Relaxed structures: AgIn2AsS2

In AgIn2AsS2 at 1 GPa, every In atom was replaced by Ga, Tl or Bi. Each began in the structure of AgIn2AsS2, and the atoms and the lattice relaxed at 1 GPa within its symmetry.

AgIn2AsS2 (I-4m2), at 1 GPa, relaxed in r2SCAN (our DFT code):
{"group": "I-4m2", "cell": {"a": 4.149, "c": 17.767}, "sites": [["Ag", "2a", 0, 0, 0], ["As", "2c", 0, 0.5, 0.25], ["In", "4e", 0, 0, 0.3377], ["S", "4f", 0, 0.5, 0.5828]]}

AgIn2AsS2 (I-4m2), at 1 GPa, relaxed in B1WC (VASP):
{"group": "I-4m2", "cell": {"a": 4.109, "c": 17.544}, "sites": [["Ag", "2a", 0, 0, 0], ["As", "2c", 0, 0.5, 0.25], ["In", "4e", 0, 0, 0.3382], ["S", "4f", 0, 0.5, 0.5819]]}

AgIn2AsS2 (I-4m2), at 1 GPa, relaxed in LDA (CP2K):
{"group": "I-4m2", "cell": {"a": 4.104, "c": 17.364}, "sites": [["Ag", "2a", 0, 0, 0], ["As", "2c", 0, 0.5, 0.25], ["In", "4e", 0, 0, 0.3391], ["S", "4f", 0, 0.5, 0.5793]]}

AgGa2AsS2 (I-4m2), at 1 GPa, relaxed in r2SCAN (our DFT code):
{"group": "I-4m2", "cell": {"a": 3.855, "c": 17.562}, "sites": [["Ag", "2a", 0, 0, 0], ["As", "2c", 0, 0.5, 0.25], ["Ga", "4e", 0, 0, 0.3317], ["S", "4f", 0, 0.5, 0.5941]]}

AgGa2AsS2 (I-4m2), at 1 GPa, relaxed in PBEsol (our DFT code):
{"group": "I-4m2", "cell": {"a": 3.853, "c": 17.245}, "sites": [["Ag", "2a", 0, 0, 0], ["As", "2c", 0, 0.5, 0.25], ["Ga", "4e", 0, 0, 0.3331], ["S", "4f", 0, 0.5, 0.5912]]}

AgGa2AsS2 (I-4m2), at 1 GPa, relaxed in HSE06 (our DFT code):
{"group": "I-4m2", "cell": {"a": 3.868, "c": 17.614}, "sites": [["Ag", "2a", 0, 0, 0], ["As", "2c", 0, 0.5, 0.25], ["Ga", "4e", 0, 0, 0.3317], ["S", "4f", 0, 0.5, 0.5946]]}

AgTl2AsS2 (I-4m2), at 1 GPa, relaxed in r2SCAN (our DFT code):
{"group": "I-4m2", "cell": {"a": 4.269, "c": 17.712}, "sites": [["Ag", "2a", 0, 0, 0], ["As", "2c", 0, 0.5, 0.25], ["S", "4f", 0, 0.5, 0.5767], ["Tl", "4e", 0, 0, 0.3397]]}

AgTl2AsS2 (I-4m2), at 1 GPa, relaxed in PBEsol (our DFT code):
{"group": "I-4m2", "cell": {"a": 4.245, "c": 17.451}, "sites": [["Ag", "2a", 0, 0, 0], ["As", "2c", 0, 0.5, 0.25], ["S", "4f", 0, 0.5, 0.574], ["Tl", "4e", 0, 0, 0.3409]]}

AgTl2AsS2 (I-4m2), at 1 GPa, relaxed in B1WC (VASP):
{"group": "I-4m2", "cell": {"a": 4.215, "c": 17.473}, "sites": [["Ag", "2a", 0, 0, 0], ["As", "2c", 0, 0.5, 0.25], ["S", "4f", 0, 0.5, 0.5768], ["Tl", "4e", 0, 0, 0.3398]]}

AgTl2AsS2 (I-4m2), at 1 GPa, relaxed in HSE06 (our DFT code):
{"group": "I-4m2", "cell": {"a": 4.244, "c": 17.887}, "sites": [["Ag", "2a", 0, 0, 0], ["As", "2c", 0, 0.5, 0.25], ["S", "4f", 0, 0.5, 0.5795], ["Tl", "4e", 0, 0, 0.3386]]}

AgBi2AsS2 (I-4m2), at 1 GPa, relaxed in r2SCAN (our DFT code):
{"group": "I-4m2", "cell": {"a": 4.924, "c": 13.562}, "sites": [["Ag", "2a", 0, 0, 0], ["As", "2c", 0, 0.5, 0.25], ["Bi", "4e", 0, 0, 0.3617], ["S", "4f", 0, 0.5, 0.5567]]}

AgBi2AsS2 (I-4m2), at 1 GPa, relaxed in PBEsol (our DFT code):
{"group": "I-4m2", "cell": {"a": 4.907, "c": 13.029}, "sites": [["Ag", "2a", 0, 0, 0], ["As", "2c", 0, 0.5, 0.25], ["Bi", "4e", 0, 0, 0.3644], ["S", "4f", 0, 0.5, 0.5494]]}

AgBi2AsS2 (I-4m2), at 1 GPa, relaxed in HSE06 (our DFT code):
{"group": "I-4m2", "cell": {"a": 4.91, "c": 13.674}, "sites": [["Ag", "2a", 0, 0, 0], ["As", "2c", 0, 0.5, 0.25], ["Bi", "4e", 0, 0, 0.3622], ["S", "4f", 0, 0.5, 0.5586]]}

AgBi2AsS2 (I-4m2), at 1 GPa, relaxed in LDA (CP2K):
{"group": "I-4m2", "cell": {"a": 4.88, "c": 13.033}, "sites": [["Ag", "2a", 0, 0, 0], ["As", "2c", 0, 0.5, 0.25], ["Bi", "4e", 0, 0, 0.3621], ["S", "4f", 0, 0.5, 0.5499]]}
